Relaxed surfaces of Pd3Sc5 (P4/mmm)

Miller indices refer to the conventional cell with roughly a = 3.3 Å, c = 14.4 Å. A slab's termination, or an adsorbate's site, needn't be the most stable one. Unless it was free, the lattice is the bulk crystal's, which may come from another functional.

A (001) slab (3 Pd and 5 Sc atoms, net moment 2.2 μB), relaxed in r2SCAN with the first 2 atoms held:
8
Lattice="3.3385 0 0 0 3.3385 0 0 0 26.7041" pbc="T T F"
Sc 0 0 12.854
Pd 1.669 1.669 14.457
Sc 1.669 1.669 7.484
Pd 0 0 8.908
Sc 1.669 1.669 10.618
Sc 0 0 16.042
Pd 1.669 1.669 17.743
Sc 0 0 19.181

A (104) slab (15 Pd and 25 Sc atoms, net moment 10 μB), relaxed in r2SCAN:
40
Lattice="3.3385 0 0 0 19.3607 0 0 0 24.9887" pbc="T T F"
Sc 0 7.157 7.431
Sc 1.669 14.616 7.467
Sc 0 2.702 7.727
Sc 1.669 10.113 7.663
Sc 0 17.57 7.807
Pd 1.669 4.993 7.927
Pd 0 12.434 7.903
Pd 1.669 0.463 8.098
Pd 0 10.104 9.943
Pd 1.669 2.776 10.05
Sc 0 5.071 10.01
Sc 1.669 12.438 9.968
Sc 1.669 7.828 10.088
Sc 0 15.233 10.132
Pd 1.669 17.513 10.145
Sc 0 0.458 10.198
Sc 0 2.787 12.349
Sc 1.669 10.106 12.28
Pd 1.669 0.469 12.536
Pd 0 7.847 12.494
Pd 1.669 15.225 12.453
Sc 0 17.528 12.494
Sc 0 12.907 12.64
Sc 1.669 5.589 12.708
Sc 0 15.236 14.791
Pd 1.669 17.542 14.844
Sc 0 0.462 14.856
Sc 1.669 7.866 14.901
Pd 1.669 12.919 14.939
Sc 1.669 3.257 15.021
Pd 0 5.591 15.046
Sc 0 10.624 14.978
Pd 1.669 15.231 16.89
Pd 0 3.261 17.086
Pd 1.669 10.702 17.062
Sc 0 17.486 17.182
Sc 1.669 5.582 17.326
Sc 0 12.992 17.262
Sc 1.669 1.079 17.521
Sc 0 8.538 17.558
